Relaxed structures from a DFT study of S on N's site at the I1 stacking fault on (0001) in AlN (P63mc)

They can include metastable forms and reference structures, such as a clean host or a free molecule. Learned potentials proposed many of the starting structures, and made any amorphous part.

A guest at one site (Al132N131S, charge +1), relaxed in r2SCAN:
264
Lattice="9.3213 -5.3817 0 0 10.7633 0 -1.5536 0.8969 27.4203" pbc="T T T"
N 4.664 -2.692 1.871
N 7.765 -2.689 1.868
N 0.001 0.001 1.89
N 3.106 0.001 1.89
N 6.218 -0.002 1.871
N 1.554 2.69 1.89
N 4.664 2.693 1.868
N 7.764 2.689 1.871
N 0 5.386 1.871
N 3.107 5.386 1.871
N 6.211 5.38 1.871
N 1.554 8.069 1.868
Al 7.757 -4.48 2.446
Al 4.671 0.902 2.446
Al -0.009 3.595 2.446
Al 3.116 3.595 2.446
Al -0.001 8.958 2.446
Al 3.108 8.958 2.446
Al 6.214 -1.793 2.456
Al 1.554 0.897 2.469
Al 7.768 0.897 2.455
Al 6.215 3.589 2.456
Al 1.554 6.278 2.456
Al 4.661 6.279 2.455
N 4.678 0.904 4.345
N -0.015 3.6 4.344
N 3.122 3.6 4.344
N 7.75 6.286 4.345
N -0.003 8.951 4.345
N 3.11 8.951 4.345
N 6.214 -1.793 4.361
N 1.554 0.897 4.41
N 7.768 0.897 4.359
N 6.215 3.588 4.361
N 1.554 6.278 4.361
N 4.661 6.279 4.359
Al 7.766 -2.689 4.942
Al 3.151 -0.025 4.888
Al 6.222 -0.002 4.943
Al 1.554 2.742 4.888
Al 4.663 2.692 4.942
Al 7.762 2.686 4.943
Al -0.002 5.389 4.943
Al 3.109 5.389 4.943
Al 6.207 5.38 4.943
Al 1.554 8.07 4.942
Al 4.666 8.067 4.943
Al -0.044 10.738 4.888
N 4.668 -2.693 6.848
N 3.145 -0.022 6.785
N 6.22 -0.005 6.848
N 1.554 2.735 6.785
N 7.761 2.689 6.848
N 0.002 5.389 6.848
N 3.105 5.389 6.848
N 6.209 5.377 6.848
N -0.038 10.742 6.785
N 7.776 -2.695 6.855
N 4.653 2.687 6.855
N 1.554 8.082 6.855
Al 1.554 0.897 7.02
Al 3.117 -1.798 7.43
Al 6.219 -1.797 7.439
Al 4.67 0.891 7.43
Al 7.768 0.897 7.431
Al 0.001 3.599 7.43
Al 3.106 3.599 7.43
Al 6.209 3.585 7.439
Al 1.554 6.285 7.439
Al 4.661 6.279 7.431
Al 7.759 6.273 7.43
Al -0.01 8.965 7.43
N 6.223 -1.799 9.349
S 1.553 0.897 9.283
N 4.711 0.89 9.345
N 7.768 0.897 9.335
N -0.019 3.636 9.345
N 3.126 3.636 9.345
N 6.205 3.583 9.349
N 1.554 6.289 9.349
N 4.661 6.279 9.335
N 7.717 6.271 9.345
N -0.032 8.929 9.345
N 3.139 8.929 9.345
Al 6.257 -0.01 9.945
Al 7.737 2.659 9.945
Al -0.013 5.424 9.945
Al 3.12 5.424 9.945
Al 6.171 5.371 9.945
Al 4.691 8.041 9.945
Al 7.771 -2.693 9.951
Al 3.347 -0.138 10.047
Al 4.657 2.689 9.951
Al 1.553 2.967 10.047
Al 1.554 8.077 9.951
Al -0.24 10.625 10.047
N 4.665 -2.694 11.845
N 7.772 -2.693 11.85
N 6.219 -0.002 11.845
N 4.656 2.688 11.85
N 7.764 2.688 11.845
N -0.001 5.387 11.845
N 3.108 5.387 11.845
N 6.209 5.38 11.845
N 1.554 8.078 11.85
N 3.134 -0.015 11.886
N 1.554 2.721 11.886
N -0.026 10.748 11.886
Al 1.554 0.897 12.446
Al 6.215 -1.794 12.452
Al 4.682 0.904 12.478
Al 7.768 0.897 12.457
Al -0.017 3.603 12.478
Al 3.124 3.602 12.478
Al 6.213 3.587 12.452
Al 1.554 6.28 12.452
Al 4.661 6.279 12.457
Al 7.747 6.286 12.478
Al -0.004 8.948 12.478
Al 3.111 8.948 12.478
N 1.554 0.897 14.347
N 7.763 -4.482 14.369
N 6.213 -1.793 14.355
N 4.666 0.9 14.369
N 7.768 0.897 14.358
N -0.005 3.591 14.369
N 3.112 3.591 14.369
N 6.216 3.589 14.355
N 1.554 6.277 14.355
N 4.661 6.279 14.358
N 0 8.964 14.369
N 3.107 8.964 14.369
Al 6.21 -3.584 14.977
Al 1.553 -0.897 14.974
Al 4.662 -0.897 14.975
Al 7.762 -0.895 14.977
Al 0 1.794 14.974
Al 3.107 1.794 14.974
Al 6.219 1.798 14.977
Al 1.554 4.486 14.975
Al 4.666 4.487 14.977
Al 7.767 4.484 14.975
Al 0.001 7.17 14.977
Al 3.106 7.17 14.977
N 6.213 -3.586 16.865
N 1.554 -0.895 16.862
N 4.661 -0.897 16.863
N 7.766 -0.896 16.865
N 0.001 1.794 16.861
N 3.106 1.794 16.862
N 6.216 1.796 16.865
N 1.554 4.485 16.863
N 4.663 4.486 16.865
N 7.768 4.485 16.863
N 0.001 7.174 16.865
N 3.107 7.174 16.865
Al 7.768 -4.484 17.46
Al 3.107 -1.794 17.46
Al 6.213 -1.793 17.464
Al 1.553 0.897 17.462
Al 4.661 0.898 17.46
Al 7.768 0.897 17.464
Al -0.001 3.588 17.46
Al 3.108 3.588 17.46
Al 6.215 3.589 17.464
Al 1.553 6.278 17.464
Al 4.661 6.279 17.464
Al 0 8.969 17.46
N 7.768 -4.484 19.352
N 3.107 -1.794 19.352
N 6.214 -1.793 19.354
N 1.553 0.897 19.353
N 4.661 0.898 19.352
N 7.768 0.897 19.354
N 0 3.588 19.352
N 3.107 3.588 19.352
N 6.215 3.588 19.354
N 1.553 6.279 19.354
N 4.661 6.279 19.354
N 0 8.97 19.352
Al 6.215 -3.588 19.948
Al 1.553 -0.897 19.947
Al 4.66 -0.896 19.947
Al 7.768 -0.897 19.948
Al 0 1.794 19.947
Al 3.107 1.794 19.947
Al 6.214 1.794 19.948
Al 1.553 4.484 19.947
Al 4.66 4.485 19.948
Al 7.768 4.486 19.947
Al 0 7.176 19.948
Al 3.107 7.176 19.948
N 6.215 -3.588 21.841
N 1.553 -0.896 21.841
N 4.661 -0.897 21.841
N 7.768 -0.897 21.841
N 0 1.794 21.841
N 3.107 1.794 21.841
N 6.214 1.794 21.841
N 1.553 4.484 21.841
N 4.66 4.485 21.841
N 7.768 4.486 21.841
N 0 7.176 21.841
N 3.107 7.176 21.841
Al 7.768 -4.484 22.432
Al 3.107 -1.793 22.431
Al 6.215 -1.794 22.431
Al 1.553 0.898 22.432
Al 4.66 0.898 22.431
Al 7.768 0.897 22.43
Al 0 3.588 22.432
Al 3.107 3.588 22.432
Al 6.215 3.588 22.43
Al 1.554 6.278 22.43
Al 4.661 6.279 22.43
Al 0 8.971 22.432
N 7.769 -4.484 24.329
N 3.106 -1.793 24.326
N 6.215 -1.794 24.328
N 1.553 0.898 24.328
N 4.66 0.898 24.326
N 7.768 0.896 24.326
N 0 3.587 24.329
N 3.106 3.588 24.328
N 6.215 3.589 24.326
N 1.554 6.278 24.326
N 4.662 6.28 24.326
N 0 8.971 24.328
Al 6.215 -3.588 24.914
Al 1.554 -0.896 24.915
Al 4.66 -0.896 24.911
Al 7.769 -0.897 24.914
Al 0 1.794 24.917
Al 3.106 1.794 24.915
Al 6.214 1.794 24.911
Al 1.553 4.485 24.915
Al 4.661 4.485 24.911
Al 7.768 4.486 24.915
Al 0 7.176 24.911
Al 3.107 7.176 24.911
N 6.215 -3.589 26.815
N 1.554 -0.895 26.815
N 4.661 -0.897 26.808
N 7.77 -0.897 26.815
N 0 1.794 26.819
N 3.106 1.793 26.815
N 6.214 1.794 26.808
N 1.552 4.485 26.815
N 4.661 4.485 26.807
N 7.767 4.487 26.815
N 0 7.176 26.807
N 3.107 7.176 26.808
Al 3.109 -1.794 27.391
Al 6.213 -1.793 27.39
Al -1.553 0.898 27.401
Al 1.553 0.898 27.401
Al 4.663 0.896 27.391
Al 7.768 0.9 27.391
Al 0 3.588 27.401
Al 3.109 3.589 27.39
Al 6.212 3.587 27.391
Al 1.553 6.281 27.391
Al 4.659 6.278 27.391
Al 0 8.968 27.39

A guest at one site (Al132N131S, charge +1), relaxed in r2SCAN:
264
Lattice="9.3213 -5.3817 0 0 10.7633 0 -1.5536 0.8969 27.4203" pbc="T T T"
S 1.554 2.691 1.811
N 4.661 -2.691 1.862
N 7.717 -2.683 1.872
N 3.126 -0.048 1.872
N 6.205 0.005 1.875
N 4.712 2.698 1.872
N 7.768 2.691 1.862
N -0.032 5.422 1.872
N 3.139 5.422 1.872
N 6.223 5.387 1.875
N 1.554 8.062 1.875
N -0.019 10.716 1.872
Al 7.771 -4.483 2.477
Al 6.171 -1.783 2.472
Al 4.658 0.899 2.477
Al 7.737 0.929 2.472
Al 6.258 3.598 2.472
Al 1.554 6.275 2.477
Al 4.691 6.311 2.472
Al -0.012 8.927 2.472
Al 3.12 8.927 2.472
Al 9.082 -1.655 2.574
Al 1.554 0.62 2.574
Al 3.347 3.726 2.574
N 7.772 -4.482 4.376
N 6.209 -1.792 4.372
N 1.554 0.867 4.413
N 4.657 0.899 4.376
N 7.764 0.9 4.372
N -0.026 3.603 4.413
N 3.133 3.603 4.413
N 6.219 3.589 4.372
N 1.554 6.274 4.376
N 4.665 6.282 4.372
N -0.001 8.964 4.372
N 3.108 8.964 4.372
Al 4.661 -2.691 4.984
Al 7.747 -2.699 5.004
Al 3.125 -0.014 5.004
Al 6.213 0.001 4.979
Al 1.554 2.691 4.971
Al 4.682 2.683 5.004
Al 7.768 2.691 4.984
Al -0.003 5.404 5.004
Al 3.111 5.404 5.004
Al 6.215 5.382 4.979
Al 1.554 8.071 4.979
Al -0.018 10.749 5.004
N 4.661 -2.691 6.873
N 7.762 -2.694 6.884
N 3.112 -0.003 6.884
N 6.215 0 6.871
N 1.554 2.691 6.861
N 4.666 2.688 6.884
N 7.768 2.691 6.873
N 0 5.388 6.884
N 3.107 5.388 6.884
N 6.214 5.381 6.871
N 1.554 8.073 6.871
N -0.005 10.76 6.884
Al 6.211 -1.792 7.481
Al 1.554 0.897 7.474
Al 4.665 0.894 7.485
Al 7.764 0.899 7.481
Al 0 3.588 7.474
Al 3.107 3.588 7.474
Al 6.217 3.59 7.481
Al 1.554 6.283 7.485
Al 4.664 6.28 7.481
Al 7.764 6.276 7.485
Al 0 8.966 7.481
Al 3.107 8.966 7.481
N 6.213 -1.793 9.369
N 1.553 0.898 9.364
N 4.662 0.896 9.371
N 7.766 0.897 9.369
N 0.001 3.587 9.364
N 3.106 3.587 9.364
N 6.215 3.589 9.369
N 1.553 6.28 9.371
N 4.662 6.279 9.369
N 7.767 6.278 9.371
N 0 8.968 9.369
N 3.107 8.968 9.369
Al 4.661 -2.691 9.968
Al 7.768 -2.69 9.965
Al 0 0 9.965
Al 3.106 0 9.965
Al 6.214 0 9.97
Al 1.553 2.691 9.965
Al 4.66 2.692 9.965
Al 7.768 2.691 9.968
Al -0.001 5.381 9.965
Al 3.108 5.381 9.965
Al 6.214 5.382 9.97
Al 1.553 8.073 9.97
N 4.661 -2.691 11.859
N 7.768 -2.69 11.857
N 0 0 11.857
N 3.106 0 11.857
N 6.214 0 11.86
N 1.553 2.691 11.856
N 4.66 2.691 11.857
N 7.768 2.691 11.859
N 0 5.381 11.857
N 3.107 5.382 11.857
N 6.214 5.382 11.859
N 1.553 8.073 11.859
Al 7.768 -4.484 12.452
Al 3.107 -1.793 12.453
Al 6.215 -1.794 12.453
Al 1.553 0.897 12.452
Al 4.66 0.897 12.452
Al 7.768 0.897 12.453
Al 0 3.588 12.452
Al 3.107 3.588 12.452
Al 6.214 3.588 12.453
Al 1.553 6.278 12.452
Al 4.66 6.279 12.453
Al 0 8.97 12.453
N 7.768 -4.484 14.358
N 3.107 -1.793 14.358
N 6.215 -1.794 14.358
N 1.553 0.898 14.358
N 4.66 0.897 14.358
N 7.768 0.897 14.359
N 0 3.588 14.358
N 3.106 3.588 14.358
N 6.214 3.588 14.358
N 1.553 6.278 14.358
N 4.661 6.279 14.359
N 0 8.97 14.359
Al 6.215 -3.587 14.961
Al 1.554 -0.896 14.96
Al 4.661 -0.897 14.96
Al 7.768 -0.897 14.961
Al 0 1.795 14.961
Al 3.107 1.794 14.961
Al 6.215 1.794 14.96
Al 1.553 4.485 14.961
Al 4.66 4.485 14.96
Al 7.767 4.486 14.96
Al 0 7.175 14.961
Al 3.106 7.176 14.96
N 6.215 -3.587 16.857
N 1.554 -0.895 16.855
N 4.662 -0.897 16.855
N 7.769 -0.897 16.857
N 0 1.795 16.857
N 3.106 1.795 16.857
N 6.215 1.794 16.855
N 1.553 4.485 16.857
N 4.66 4.484 16.855
N 7.768 4.486 16.855
N 0 7.175 16.857
N 3.106 7.176 16.855
Al 7.769 -4.484 17.443
Al 3.107 -1.793 17.439
Al 6.215 -1.793 17.443
Al 1.553 0.898 17.443
Al 4.661 0.897 17.439
Al 7.768 0.896 17.443
Al 0 3.588 17.445
Al 3.106 3.589 17.443
Al 6.214 3.588 17.439
Al 1.554 6.278 17.443
Al 4.66 6.279 17.439
Al 0 8.97 17.439
N 7.77 -4.484 19.343
N 3.107 -1.794 19.336
N 6.215 -1.792 19.343
N 1.552 0.898 19.343
N 4.661 0.897 19.335
N 7.767 0.896 19.343
N 0 3.588 19.346
N 3.106 3.589 19.343
N 6.214 3.588 19.336
N 1.554 6.277 19.343
N 4.661 6.279 19.335
N 0 8.97 19.335
Al 4.659 -0.895 19.919
Al 7.768 -0.897 19.929
Al 0 1.795 19.929
Al 3.109 1.793 19.918
Al 6.212 1.795 19.919
Al 1.553 4.485 19.929
Al 4.663 4.487 19.919
Al 7.768 4.483 19.919
Al 0 7.178 19.918
Al 3.109 7.177 19.919
Al 6.213 7.175 19.918
Al 1.553 9.864 19.919
N 4.657 -0.895 21.819
N 7.769 -0.897 21.838
N 0 1.796 21.838
N 3.11 1.792 21.817
N 6.211 1.796 21.819
N 1.552 4.484 21.838
N 4.664 4.487 21.819
N 7.768 4.481 21.819
N 0 7.18 21.817
N 3.111 7.178 21.819
N 6.211 7.174 21.817
N 1.553 9.863 21.819
Al 3.107 -1.794 22.403
Al 6.204 -1.798 22.394
Al 1.563 0.89 22.394
Al 4.661 0.897 22.404
Al 7.767 0.909 22.394
Al 0 3.588 22.417
Al 3.118 3.583 22.394
Al 6.214 3.588 22.403
Al 1.555 6.29 22.394
Al 4.66 6.278 22.404
Al 7.759 6.272 22.394
Al 0 8.97 22.404
N 3.107 -1.794 24.307
N 6.197 -1.801 24.292
N 1.568 0.885 24.292
N 4.661 0.897 24.309
N 7.765 0.916 24.292
N 3.125 3.581 24.292
N 6.214 3.588 24.307
N 1.557 6.297 24.292
N 4.66 6.278 24.309
N 7.753 6.267 24.292
N 0 8.97 24.309
N 0 3.588 24.358
Al 7.724 -0.871 24.835
Al 0 1.743 24.835
Al 1.598 4.51 24.835
Al 4.654 -0.895 24.891
Al 3.109 1.793 24.89
Al 6.209 1.799 24.891
Al 4.668 4.487 24.891
Al 7.766 4.478 24.891
Al 0 7.178 24.89
Al 3.113 7.181 24.891
Al 6.212 7.174 24.89
Al 1.556 9.859 24.891
N 7.73 -0.875 26.733
N 0 1.75 26.733
N 1.592 4.507 26.733
N 6.222 -3.583 26.802
N 4.655 -0.892 26.796
N 3.099 1.798 26.802
N 6.207 1.796 26.796
N 4.667 4.49 26.796
N 7.77 4.477 26.796
N 0 7.166 26.802
N 3.115 7.178 26.796
N 1.552 9.859 26.796
Al 0 3.588 26.967
Al 3.107 -1.794 27.378
Al 6.205 -1.788 27.377
Al 1.553 0.886 27.377
Al 4.656 0.9 27.387
Al 7.758 0.902 27.377
Al 3.116 3.594 27.377
Al 6.214 3.588 27.378
Al 1.564 6.283 27.377
Al 4.666 6.282 27.387
Al 7.769 6.268 27.377
Al 0 8.964 27.387

A guest at one site (Al132N131S, charge +1), relaxed in r2SCAN:
264
Lattice="9.3213 -5.3817 0 0 10.7633 0 -1.5536 0.8969 27.4203" pbc="T T T"
Al 3.347 -0.138 0.084
Al 1.554 2.968 0.084
Al 9.082 5.244 0.084
N 4.665 -2.694 1.881
N 7.772 -2.693 1.885
N 3.134 -0.015 1.922
N 6.219 -0.001 1.881
N 1.554 2.721 1.922
N 4.657 2.689 1.885
N 7.764 2.688 1.881
N -0.001 5.387 1.881
N 3.108 5.387 1.881
N 6.21 5.38 1.881
N 1.554 8.077 1.885
N -0.026 10.748 1.922
Al 6.215 -1.794 2.488
Al 1.554 0.897 2.481
Al 4.682 0.905 2.514
Al 7.768 0.897 2.493
Al -0.018 3.602 2.514
Al 3.125 3.602 2.514
Al 6.213 3.587 2.488
Al 1.554 6.28 2.488
Al 4.661 6.279 2.493
Al 7.747 6.287 2.514
Al -0.003 8.947 2.514
Al 3.111 8.947 2.514
N 7.762 -4.482 4.394
N 6.214 -1.793 4.38
N 1.554 0.897 4.37
N 4.666 0.9 4.394
N 7.768 0.897 4.382
N -0.005 3.591 4.394
N 3.112 3.591 4.394
N 6.215 3.588 4.38
N 1.554 6.278 4.38
N 4.661 6.279 4.382
N 0 8.964 4.394
N 3.107 8.964 4.394
Al 4.664 -2.692 4.99
Al 7.764 -2.688 4.994
Al 0 0 4.984
Al 3.107 0 4.984
Al 6.218 -0.002 4.99
Al 1.554 2.691 4.984
Al 4.665 2.694 4.994
Al 7.764 2.689 4.99
Al 0 5.386 4.99
Al 3.107 5.386 4.99
Al 6.211 5.38 4.99
Al 1.554 8.068 4.994
N 4.662 -2.691 6.878
N 7.767 -2.69 6.88
N 0.001 0.001 6.873
N 3.106 0.001 6.873
N 6.215 -0.001 6.878
N 1.554 2.69 6.873
N 4.662 2.692 6.88
N 7.766 2.691 6.878
N 0 5.384 6.878
N 3.107 5.384 6.878
N 6.213 5.381 6.878
N 1.554 8.071 6.88
Al 7.768 -4.485 7.475
Al 3.108 -1.793 7.475
Al 6.214 -1.794 7.479
Al 1.554 0.897 7.474
Al 4.661 0.897 7.475
Al 7.768 0.897 7.478
Al 0.001 3.588 7.475
Al 3.107 3.588 7.475
Al 6.214 3.588 7.479
Al 1.554 6.279 7.479
Al 4.661 6.279 7.478
Al 0 8.97 7.475
N 7.768 -4.485 9.366
N 3.107 -1.793 9.366
N 6.214 -1.794 9.368
N 1.553 0.897 9.365
N 4.66 0.897 9.366
N 7.768 0.897 9.368
N 0 3.588 9.366
N 3.107 3.588 9.366
N 6.214 3.588 9.369
N 1.554 6.279 9.369
N 4.661 6.279 9.368
N 0 8.97 9.366
Al 4.66 -2.69 9.962
Al 7.768 -2.691 9.961
Al 0 0 9.961
Al 3.107 0.001 9.961
Al 6.214 0 9.962
Al 1.553 2.691 9.961
Al 4.66 2.691 9.96
Al 7.768 2.691 9.962
Al 0 5.381 9.962
Al 3.107 5.381 9.962
Al 6.215 5.382 9.962
Al 1.553 8.073 9.96
N 4.66 -2.69 11.855
N 7.768 -2.691 11.855
N 0 0.001 11.855
N 3.106 0.001 11.854
N 6.214 0 11.855
N 1.553 2.691 11.855
N 4.66 2.692 11.854
N 7.768 2.691 11.855
N 0 5.381 11.855
N 3.108 5.382 11.855
N 6.215 5.383 11.855
N 1.553 8.073 11.854
Al 7.768 -4.484 12.446
Al 3.106 -1.793 12.444
Al 6.214 -1.794 12.445
Al 1.553 0.898 12.446
Al 4.66 0.898 12.444
Al 7.768 0.897 12.445
Al 0 3.588 12.446
Al 3.107 3.588 12.446
Al 6.215 3.588 12.444
Al 1.554 6.278 12.444
Al 4.661 6.279 12.445
Al 0 8.97 12.446
N 7.769 -4.484 14.355
N 3.106 -1.793 14.353
N 6.215 -1.794 14.355
N 1.553 0.898 14.355
N 4.66 0.898 14.353
N 7.768 0.896 14.353
N 0 3.587 14.355
N 3.106 3.588 14.355
N 6.215 3.589 14.353
N 1.554 6.278 14.353
N 4.661 6.28 14.353
N 0 8.971 14.355
Al 4.66 -0.896 14.95
Al 4.661 4.485 14.95
Al 0 7.176 14.95
Al 6.215 -3.588 14.954
Al 1.554 -0.896 14.954
Al 7.769 -0.897 14.954
Al 0 1.794 14.956
Al 3.106 1.794 14.954
Al 6.214 1.794 14.95
Al 1.553 4.485 14.953
Al 7.767 4.486 14.953
Al 3.107 7.176 14.95
N 4.661 -0.897 16.846
N 6.214 1.794 16.847
N 4.661 4.485 16.846
N 0 7.176 16.846
N 3.107 7.176 16.847
N 6.215 -3.589 16.853
N 1.554 -0.895 16.853
N 7.77 -0.897 16.853
N 0 1.794 16.857
N 3.106 1.793 16.853
N 1.552 4.485 16.853
N 7.767 4.487 16.853
Al 7.768 -4.484 17.438
Al 3.109 -1.794 17.429
Al 6.213 -1.793 17.428
Al 1.553 0.898 17.439
Al 4.663 0.896 17.429
Al 7.768 0.9 17.429
Al 0 3.587 17.438
Al 3.109 3.589 17.428
Al 6.212 3.587 17.429
Al 1.553 6.281 17.429
Al 4.659 6.278 17.429
Al 0 8.968 17.428
N 7.769 -4.484 19.348
N 3.111 -1.795 19.329
N 6.211 -1.792 19.326
N 1.552 0.898 19.348
N 4.664 0.895 19.329
N 7.768 0.901 19.329
N 0 3.587 19.348
N 3.11 3.59 19.326
N 6.211 3.586 19.329
N 1.553 6.283 19.329
N 4.657 6.277 19.329
N 0 8.966 19.326
Al 6.204 -3.583 19.904
Al 4.66 -0.896 19.914
Al 7.758 -0.89 19.904
Al 0 1.794 19.927
Al 3.118 1.799 19.904
Al 6.214 1.794 19.913
Al 1.563 4.492 19.904
Al 4.661 4.486 19.914
Al 7.767 4.474 19.904
Al 0 7.175 19.914
Al 3.107 7.176 19.913
Al 1.555 9.855 19.904
N 4.66 -0.896 21.819
N 7.753 -0.885 21.802
N 3.125 1.801 21.802
N 6.214 1.794 21.817
N 1.568 4.497 21.802
N 4.661 4.485 21.819
N 7.765 4.467 21.802
N 0 7.175 21.819
N 3.107 7.176 21.817
N 6.197 7.183 21.802
N 1.557 9.848 21.802
N 0 1.794 21.867
Al 1.598 0.872 22.345
Al 0 3.639 22.345
Al 7.724 6.254 22.345
Al 6.212 -1.792 22.4
Al 4.668 0.895 22.4
Al 7.766 0.905 22.4
Al 3.109 3.589 22.4
Al 6.209 3.583 22.4
Al 1.556 6.286 22.4
Al 4.654 6.277 22.4
Al 0 8.967 22.4
Al 3.113 8.964 22.4
N 1.592 0.875 24.242
N 0 3.632 24.242
N 7.73 6.257 24.242
N 3.115 -1.796 24.305
N 6.222 -1.798 24.312
N 4.667 0.892 24.305
N 7.77 0.905 24.305
N 3.099 3.584 24.312
N 6.207 3.586 24.305
N 1.552 6.286 24.305
N 4.655 6.274 24.305
N 0 8.979 24.312
Al 0 1.794 24.477
Al 1.564 -0.901 24.887
Al 4.666 -0.9 24.896
Al 7.769 -0.886 24.887
Al 3.116 1.788 24.887
Al 6.214 1.794 24.888
Al 1.553 4.496 24.887
Al 4.656 4.482 24.896
Al 7.758 4.48 24.887
Al 0 7.182 24.896
Al 3.107 7.176 24.888
Al 6.205 7.17 24.887
S 0 1.794 26.741
N 4.67 -0.902 26.805
N 7.749 -0.849 26.802
N 3.158 1.787 26.802
N 6.214 1.794 26.791
N 7.736 4.445 26.802
N 1.573 4.533 26.802
N 4.652 4.48 26.805
N 0 7.186 26.805
N 3.107 7.176 26.791
N 6.164 7.168 26.802
N 1.586 9.826 26.802
Al 6.218 -1.795 27.407
Al 4.704 0.887 27.402
Al 7.756 0.94 27.402
Al 3.104 3.586 27.407
Al 6.184 3.556 27.402
Al 1.566 6.322 27.402
Al 4.618 6.268 27.402
Al 3.138 8.938 27.402
Al 0 8.973 27.407
